Relaxed structures from a DFT study of Mg on Si's site next to Si on N's site in Si3N4 (P63/m)

They can include metastable forms, forms that only their symmetry keeps from distorting, and reference structures, such as a clean host or a free molecule. Many lattices were held, and may come from another functional. Learned potentials proposed many of the starting structures, and made any amorphous part.

A supercell with the defect (1 Mg, 95 N and 72 Si atoms, charge +3), relaxed in r2SCAN:
168
Lattice="0 -13.173 0 11.4082 -6.5865 0 -3.8027 6.5865 11.6245" pbc="T T T"
Si 11.041 -17.134 0.73
N 8.634 -15.356 0.728
Si 5.415 -14.674 0.724
Si 10.021 -14.319 0.73
N 5.228 -12.959 0.722
N 8.97 -11.233 0.727
N 1.455 -10.902 0.726
Si 7.405 -10.518 0.725
Si 1.608 -9.008 0.73
N -0.053 -8.849 0.73
N 7.636 -8.806 0.726
N 4.804 -8.639 0.727
Si 9.218 -8.112 0.73
Si 6.329 -7.734 0.73
Mg 3.613 -6.735 0.68
N 8.96 -6.397 0.732
N 5.104 -4.735 0.73
Si 3.591 -3.842 0.731
N 1.037 -2.187 0.726
N 3.807 -2.157 0.724
Si 2.41 -1.134 0.725
N 2.491 -8.519 2.129
Si 1.347 -5.403 2.105
N 10.386 -17.663 2.2
Si 7.816 -15.842 2.185
N 6.225 -15.156 2.173
N 10.05 -13.38 2.174
N 2.349 -13.341 2.16
Si 5.214 -12.03 2.181
Si 9.805 -11.659 2.181
Si 2.248 -11.63 2.225
N 3.831 -10.97 2.163
N 6.576 -10.971 2.176
Si 4.094 -9.283 2.22
N 10.041 -8.54 2.187
N 6.174 -6.792 2.182
Si 8.948 -5.467 2.202
Si 6.023 -5.059 2.206
N 2.819 -4.468 2.152
N -0.019 -4.376 2.163
N 7.599 -4.388 2.173
Si 0.207 -2.657 2.18
N 8.634 -15.351 3.628
Si 5.389 -14.696 3.631
Si 10.037 -14.333 3.634
N 5.207 -12.969 3.626
N 1.392 -11.17 3.634
N 8.974 -11.216 3.626
Si 7.398 -10.499 3.639
N 0.011 -8.798 3.594
N 7.612 -8.785 3.63
Si 1.587 -8.092 3.615
N 1.416 -6.376 3.566
N 5.176 -4.618 3.639
Si 3.595 -3.913 3.643
N 1.021 -2.179 3.626
N 3.787 -2.192 3.598
Si 2.406 -1.144 3.631
Si -0.215 -10.513 3.65
N 4.838 -8.744 3.651
Si 9.202 -8.11 3.651
Si 6.251 -7.735 3.661
N 8.98 -6.392 3.656
Si 5.186 -12.017 5.086
Si 2.218 -11.645 5.099
N 3.806 -10.969 5.077
N 6.585 -10.995 5.084
Si 4.012 -9.253 5.102
N 2.428 -8.541 5.062
N -1.395 -6.798 5.081
N 6.206 -6.787 5.099
Si 1.379 -5.432 5.057
Si 8.978 -5.436 5.112
Si -1.59 -5.073 5.08
Si 6.017 -5.063 5.103
N 0 -4.394 5.063
N 2.783 -4.416 5.076
N 7.606 -4.386 5.091
Si 0.21 -2.677 5.084
Si 7.816 -2.67 5.088
N -1.373 -1.97 5.1
N 6.226 -1.973 5.077
N 2.388 -0.196 5.076
N -1.017 2.162 5.093
N 8.624 -15.35 6.54
N 5.205 -12.968 6.534
N 1.376 -11.194 6.541
N 8.984 -11.203 6.53
Si -0.214 -10.501 6.547
Si 7.397 -10.502 6.536
N -0.002 -8.785 6.539
N 4.82 -8.752 6.547
Si 1.588 -8.104 6.529
Si -1.383 -7.743 6.539
N 1.405 -6.38 6.516
N 5.175 -4.62 6.548
Si 3.59 -3.914 6.536
N 1.019 -2.173 6.533
N 3.8 -2.196 6.527
Si 5.393 -1.52 6.534
Si 2.422 -1.153 6.529
N 7.608 -8.786 6.556
Si 9.197 -8.104 6.557
Si 6.23 -7.741 6.552
N 9.012 -6.381 6.57
Si 5.177 -12.021 7.985
N 3.805 -10.97 7.998
N 6.591 -11.01 7.993
Si 4.012 -9.253 7.996
N 2.421 -8.558 7.988
N -1.412 -6.787 7.995
N 6.214 -6.797 8.007
Si 1.383 -5.433 7.973
Si -1.584 -5.063 7.973
Si 6.013 -5.072 7.998
N 0.003 -4.386 7.994
N 2.78 -4.409 7.989
N 7.604 -4.394 8.017
Si 0.21 -2.67 7.977
Si 7.815 -2.677 7.991
N -1.372 -1.956 8.023
N 6.232 -1.971 7.988
N 2.396 -0.198 7.983
Si -2.426 1.154 8.026
Si 2.217 1.527 7.985
N -1.02 2.169 8.007
Si 7.393 -10.513 9.433
Si 1.585 -8.11 9.438
Si -1.397 -7.732 9.442
N 1.405 -6.383 9.437
N -2.409 -4.585 9.44
Si 3.592 -3.912 9.435
N 1.036 -2.161 9.43
N 3.808 -2.197 9.449
Si 5.398 -1.523 9.435
Si 2.446 -1.148 9.421
N 5.175 0.195 9.436
N 1.375 1.971 9.446
Si -0.208 2.672 9.44
N -0.017 -8.78 9.476
N 4.831 -8.761 9.454
N 7.618 -8.798 9.494
Si 6.236 -7.745 9.452
N 5.169 -4.63 9.452
Si -2.215 -1.506 9.468
N -2.387 0.211 9.517
N -2.782 4.406 9.451
N 6.585 -11.077 10.884
N 3.797 -10.973 10.913
Si 4.014 -9.254 10.896
N 2.421 -8.569 10.898
N -1.454 -6.756 10.914
N 6.248 -6.793 10.911
Si 1.411 -5.446 10.886
Si 6.001 -5.072 10.897
Si -1.557 -5.046 10.851
N 0.028 -4.387 10.91
N 2.772 -4.385 10.897
N 7.585 -4.373 10.915
Si 0.294 -2.702 10.861
Si 7.811 -2.655 10.898
N 6.238 -1.952 10.898
N 2.36 -0.205 10.901
Si 5.147 1.12 10.888
Si 2.222 1.531 10.88
N -0.979 2.108 10.933
N -1.307 -1.925 10.956
Si -2.462 1.184 10.977

A supercell with the defect (1 Mg, 47 N and 36 Si atoms, charge +3), relaxed in r2SCAN:
84
Lattice="3.8027 -6.5865 -5.8122 3.8027 6.5865 -5.8122 7.6055 0 5.8122" pbc="T T T"
N 9.958 -0.159 -9.463
N 6.235 -1.942 -9.416
N 6.584 2.085 -9.409
Si 5.389 -1.519 -7.96
Si 10.028 -1.135 -8.012
Si 7.394 2.651 -7.979
N 5.193 0.196 -7.895
Si 7.908 -2.744 -6.567
N 6.317 -1.92 -6.482
N 9.877 -0.186 -6.522
Si 9.859 1.576 -6.537
N 6.661 2.016 -6.49
Si 5.103 1.17 -6.416
Mg 7.619 -0.065 -5.783
N 5.258 -4.319 -5.092
Si 3.443 -3.963 -5.072
Si 5.417 -2.403 -5.069
N 3.75 -2.262 -5.068
N 11.431 -2.221 -5.081
N 8.601 -2.055 -5.09
Si 13.012 -1.522 -5.071
Si 10.121 -1.154 -5.056
N 12.754 0.192 -5.06
N 8.924 1.868 -5.077
Si 7.394 2.732 -5.055
N 4.832 4.406 -5.085
N 7.605 4.418 -5.092
Si 6.214 5.448 -5.085
Si 5.166 1.173 -3.722
Si 6.061 -5.028 -3.602
N 7.642 -4.369 -3.648
N 10.384 -4.405 -3.628
Si 7.878 -2.667 -3.593
N 6.253 -2.007 -3.638
N 2.437 -0.201 -3.622
N 10.03 -0.211 -3.61
Si 12.743 1.117 -3.578
Si 9.821 1.514 -3.598
N 3.79 2.211 -3.633
N 6.594 2.165 -3.643
N 11.397 2.196 -3.615
Si 4.004 3.925 -3.643
N 10.022 4.603 -3.634
N 5.197 -4.592 -2.171
Si 11.197 -3.933 -2.179
N 3.785 -2.219 -2.165
N 8.649 -2.15 -2.154
Si 5.38 -1.526 -2.194
Si 2.412 -1.152 -2.172
N 5.219 0.195 -2.247
N 8.96 1.958 -2.168
Si 7.386 2.679 -2.172
N 4.826 4.431 -2.19
N 7.588 4.403 -2.183
Si 9.19 5.065 -2.182
N 11.425 -2.22 -2.128
Si 10.066 -1.151 -2.143
Si 5.212 1.121 -0.764
Si 2.236 1.526 -0.767
Si 8.966 -5.467 -0.721
N 10.396 -4.495 -0.731
N 7.626 -4.374 -0.717
Si 7.822 -2.65 -0.711
N 6.223 -1.98 -0.736
N 2.356 -0.181 -0.711
N 10.064 -0.196 -0.697
Si 9.8 1.525 -0.716
N 3.826 2.172 -0.734
N 6.563 2.199 -0.728
N 11.379 2.23 -0.716
Si 11.604 3.945 -0.723
N 10.027 4.641 -0.722
N 8.634 -2.177 0.742
Si 5.41 -1.506 0.722
Si 10.025 -1.144 0.746
N 5.222 0.208 0.708
N 8.967 1.948 0.733
Si 7.397 2.65 0.728
Si 7.81 -2.672 2.192
Si 5.2 1.142 2.17
Si 9.814 1.52 2.175
N 8.63 -2.183 3.64
N 5.161 0.197 3.626
N 8.992 1.988 3.631

A supercell with the defect (1 Mg, 95 N and 72 Si atoms, charge +3), relaxed in PBEsol:
168
Lattice="0 -13.173 0 11.4082 -6.5865 0 -3.8027 6.5865 11.6245" pbc="T T T"
Si 11.029 -17.121 0.73
N 8.653 -15.355 0.729
Si 5.422 -14.688 0.723
Si 10.034 -14.304 0.73
N 5.22 -12.971 0.721
N 8.956 -11.229 0.727
N 1.446 -10.894 0.726
Si 7.386 -10.518 0.724
Si 1.623 -9.003 0.73
N -0.045 -8.836 0.731
N 7.64 -8.809 0.726
N 4.822 -8.632 0.727
Si 9.227 -8.127 0.731
Si 6.346 -7.717 0.73
Mg 3.649 -6.715 0.679
N 8.949 -6.412 0.733
N 5.094 -4.729 0.73
Si 3.571 -3.843 0.731
N 1.058 -2.196 0.726
N 3.81 -2.159 0.724
Si 2.42 -1.126 0.725
N 2.509 -8.509 2.13
Si 1.33 -5.434 2.09
N 2.807 -4.491 2.148
N 10.376 -17.667 2.2
Si 7.834 -15.843 2.186
N 6.234 -15.168 2.172
N 10.063 -13.366 2.175
N 2.349 -13.331 2.159
Si 5.198 -12.041 2.181
Si 2.238 -11.618 2.222
Si 9.799 -11.644 2.182
N 3.827 -10.968 2.16
N 6.555 -10.968 2.176
Si 4.114 -9.281 2.217
N 10.054 -8.549 2.188
N 6.175 -6.777 2.182
Si 8.94 -5.479 2.202
Si 6.018 -5.04 2.205
N -0.019 -4.378 2.161
N 7.602 -4.385 2.172
Si 0.224 -2.664 2.18
N 8.65 -15.346 3.629
Si 5.392 -14.714 3.63
Si 10.051 -14.32 3.635
N 5.198 -12.984 3.625
N 1.383 -11.158 3.634
N 8.961 -11.208 3.626
Si 7.379 -10.495 3.638
N 0.013 -8.799 3.592
N 7.613 -8.784 3.628
Si 1.596 -8.107 3.614
N 1.407 -6.39 3.563
N 5.166 -4.605 3.639
Si 3.574 -3.917 3.638
N 1.037 -2.181 3.626
N 3.784 -2.197 3.592
Si 2.416 -1.133 3.629
Si -0.231 -10.511 3.651
N 4.854 -8.74 3.653
Si 9.209 -8.124 3.652
Si 6.262 -7.719 3.661
N 8.973 -6.405 3.657
Si 5.175 -12.031 5.086
Si 2.211 -11.629 5.098
N 3.806 -10.968 5.075
N 6.569 -10.998 5.083
Si 4.028 -9.254 5.103
N 2.438 -8.551 5.063
N -1.388 -6.785 5.082
N 6.211 -6.771 5.1
Si 1.366 -5.448 5.052
Si 8.966 -5.449 5.114
Si -1.598 -5.059 5.08
Si 6.011 -5.045 5.103
N -0.003 -4.394 5.061
N 2.766 -4.422 5.074
N 7.606 -4.384 5.09
Si 0.226 -2.681 5.084
Si 7.832 -2.67 5.088
N -1.363 -1.98 5.101
N 6.234 -1.984 5.077
N 2.392 -0.182 5.074
N -1.031 2.158 5.094
N 8.638 -15.346 6.541
N 5.199 -12.982 6.534
N 1.366 -11.182 6.541
N 8.973 -11.193 6.531
Si -0.232 -10.5 6.549
Si 7.38 -10.501 6.536
N -0.003 -8.787 6.541
N 4.834 -8.748 6.548
Si 1.594 -8.12 6.528
Si -1.372 -7.731 6.541
N 1.398 -6.394 6.513
N 5.163 -4.609 6.548
Si 3.572 -3.912 6.534
N 1.033 -2.171 6.532
N 3.799 -2.197 6.524
Si 5.398 -1.535 6.534
Si 2.432 -1.139 6.528
N 7.607 -8.787 6.556
Si 9.203 -8.12 6.558
Si 6.241 -7.728 6.552
N 9.004 -6.395 6.572
Si 5.166 -12.033 7.985
N 3.805 -10.968 8
N 6.577 -11.014 7.993
Si 4.028 -9.253 7.997
N 2.43 -8.568 7.989
N -1.407 -6.774 7.997
N 6.221 -6.782 8.007
Si 1.372 -5.447 7.971
Si 6.005 -5.057 7.998
Si -1.591 -5.048 7.974
N 0.003 -4.386 7.995
N 2.764 -4.412 7.988
N 7.601 -4.394 8.018
Si 0.227 -2.672 7.977
Si 7.831 -2.68 7.991
N -1.361 -1.966 8.023
N 6.241 -1.981 7.988
N 2.401 -0.182 7.981
Si -2.44 1.139 8.031
Si 2.21 1.544 7.984
N -1.036 2.163 8.008
Si 7.377 -10.511 9.434
Si 1.588 -8.128 9.439
Si -1.387 -7.721 9.444
N 1.395 -6.399 9.436
N -2.418 -4.573 9.441
Si 3.574 -3.909 9.434
N 1.052 -2.156 9.427
Si 5.405 -1.538 9.435
Si 2.457 -1.132 9.42
N 5.167 0.181 9.437
N 1.365 1.984 9.446
Si -0.228 2.668 9.444
N -0.019 -8.785 9.483
N 4.847 -8.757 9.455
N 7.621 -8.799 9.497
Si 6.251 -7.732 9.452
N 5.156 -4.621 9.452
N 3.809 -2.197 9.45
Si -2.205 -1.52 9.469
N -2.396 0.197 9.52
N -2.766 4.404 9.451
N 6.575 -11.081 10.884
N 3.801 -10.971 10.915
Si 4.032 -9.255 10.896
N 2.431 -8.581 10.898
N 6.262 -6.778 10.911
N -1.454 -6.746 10.914
Si 1.396 -5.457 10.884
Si 5.995 -5.056 10.897
Si -1.566 -5.034 10.854
N 0.023 -4.384 10.912
N 2.751 -4.381 10.896
N 7.585 -4.375 10.916
Si 0.314 -2.7 10.863
Si 7.829 -2.661 10.898
N 6.251 -1.961 10.898
N 2.36 -0.19 10.9
Si 5.139 1.108 10.89
Si 2.217 1.55 10.88
N -0.991 2.084 10.936
N -1.288 -1.916 10.956
Si -2.478 1.153 10.992

A supercell with the defect (1 Mg, 95 N and 72 Si atoms, charge +3), relaxed in RPBE:
168
Lattice="0 -13.173 0 11.4082 -6.5865 0 -3.8027 6.5865 11.6245" pbc="T T T"
Si 11.034 -17.123 0.731
N 8.648 -15.349 0.729
Si 5.421 -14.685 0.723
Si 10.031 -14.304 0.73
N 5.223 -12.969 0.72
N 8.954 -11.236 0.727
N 1.448 -10.896 0.726
Si 7.388 -10.52 0.724
Si 1.622 -8.998 0.73
N -0.046 -8.834 0.731
N 7.641 -8.81 0.726
N 4.822 -8.635 0.727
Si 9.228 -8.124 0.731
Si 6.345 -7.719 0.729
Mg 3.638 -6.707 0.69
N 8.954 -6.409 0.734
N 5.1 -4.725 0.73
Si 3.575 -3.844 0.73
N 1.054 -2.194 0.727
N 3.808 -2.159 0.724
Si 2.416 -1.127 0.725
N 2.509 -8.496 2.127
Si 1.329 -5.436 2.08
N 2.812 -4.5 2.145
N 10.384 -17.673 2.2
Si 7.831 -15.839 2.185
N 6.234 -15.163 2.172
N 10.062 -13.368 2.175
N 2.341 -13.332 2.159
Si 5.201 -12.04 2.181
Si 2.238 -11.62 2.223
Si 9.798 -11.648 2.181
N 3.827 -10.967 2.161
N 6.56 -10.971 2.176
Si 4.11 -9.279 2.217
N 10.054 -8.544 2.188
N 6.173 -6.778 2.182
Si 8.944 -5.477 2.203
Si 6.021 -5.042 2.205
N -0.02 -4.379 2.159
N 7.605 -4.384 2.173
Si 0.222 -2.663 2.18
N 8.645 -15.342 3.629
Si 5.391 -14.711 3.629
Si 10.049 -14.322 3.635
N 5.201 -12.983 3.625
N 1.384 -11.161 3.635
N 8.96 -11.214 3.626
Si 7.382 -10.497 3.638
N 0.013 -8.8 3.593
N 7.614 -8.785 3.628
Si 1.595 -8.103 3.614
N 1.407 -6.388 3.557
N 5.168 -4.609 3.639
Si 3.577 -3.921 3.636
N 1.033 -2.18 3.626
N 3.783 -2.198 3.59
Si 2.412 -1.135 3.629
Si -0.228 -10.514 3.652
N 4.85 -8.737 3.652
Si 9.209 -8.121 3.652
Si 6.26 -7.721 3.66
N 8.978 -6.402 3.658
Si 1.367 -5.447 5.048
Si 5.177 -12.03 5.086
Si 2.212 -11.633 5.099
N 3.806 -10.968 5.076
N 6.574 -11.001 5.083
Si 4.025 -9.252 5.102
N 2.438 -8.545 5.061
N -1.392 -6.788 5.083
N 6.207 -6.773 5.1
Si 8.968 -5.448 5.116
Si -1.598 -5.063 5.08
Si 6.011 -5.048 5.103
N -0.003 -4.394 5.06
N 2.771 -4.427 5.072
N 7.606 -4.384 5.091
Si 0.223 -2.679 5.084
Si 7.828 -2.668 5.088
N -1.363 -1.974 5.102
N 6.234 -1.979 5.076
N 2.387 -0.185 5.074
N -1.027 2.154 5.095
N 8.633 -15.344 6.541
N 5.203 -12.98 6.534
N 1.366 -11.187 6.541
N 8.973 -11.198 6.53
Si 7.383 -10.503 6.536
N -0.003 -8.788 6.542
N 4.829 -8.744 6.547
Si 1.593 -8.116 6.527
Si -1.375 -7.733 6.541
N 1.401 -6.392 6.511
N 5.163 -4.614 6.548
Si 3.574 -3.915 6.532
N 1.029 -2.168 6.532
N 3.799 -2.198 6.523
Si 5.398 -1.533 6.533
Si 2.429 -1.141 6.528
Si -0.229 -10.503 6.551
N 7.607 -8.788 6.556
Si 9.203 -8.116 6.558
Si 6.238 -7.729 6.551
N 9.008 -6.392 6.574
Si 5.169 -12.032 7.985
N 3.805 -10.967 8
N 6.581 -11.018 7.993
Si 4.025 -9.25 7.996
N 2.429 -8.562 7.988
N -1.412 -6.777 7.997
N 6.217 -6.785 8.007
Si 1.374 -5.446 7.969
Si -1.59 -5.051 7.973
Si 6.004 -5.06 7.998
N 0.003 -4.385 7.993
N 2.769 -4.416 7.986
N 7.601 -4.394 8.019
Si 0.224 -2.67 7.977
Si 7.827 -2.679 7.991
N -1.361 -1.959 8.024
N 6.241 -1.976 7.988
N 2.397 -0.185 7.981
Si -2.439 1.14 8.034
Si 2.211 1.541 7.985
N -1.032 2.158 8.01
Si 7.38 -10.514 9.434
Si 1.587 -8.125 9.439
Si -1.391 -7.723 9.445
N 1.398 -6.396 9.435
N -2.417 -4.577 9.44
Si 3.577 -3.911 9.433
N 1.048 -2.154 9.427
N 3.809 -2.197 9.449
Si 5.406 -1.535 9.436
Si 2.455 -1.134 9.42
N 5.172 0.184 9.437
N 1.366 1.98 9.447
Si -0.225 2.664 9.446
N -0.02 -8.787 9.484
N 4.843 -8.752 9.454
N 7.62 -8.8 9.497
Si 6.249 -7.734 9.451
N 5.155 -4.627 9.452
Si -2.207 -1.516 9.47
N -2.396 0.199 9.525
N -2.77 4.406 9.451
N 6.583 -11.087 10.886
N 3.803 -10.969 10.915
Si 4.029 -9.252 10.896
N 2.431 -8.576 10.897
N 6.261 -6.78 10.91
N -1.462 -6.747 10.915
Si 1.399 -5.455 10.883
Si 5.994 -5.06 10.897
Si -1.565 -5.036 10.853
N 0.024 -4.383 10.911
N 2.756 -4.385 10.895
N 7.584 -4.376 10.918
Si 0.31 -2.697 10.863
Si 7.826 -2.661 10.898
N 6.251 -1.956 10.898
N 2.361 -0.191 10.9
Si 5.143 1.11 10.891
Si 2.22 1.547 10.88
N -0.987 2.077 10.939
N -1.289 -1.905 10.958
Si -2.478 1.151 11.002
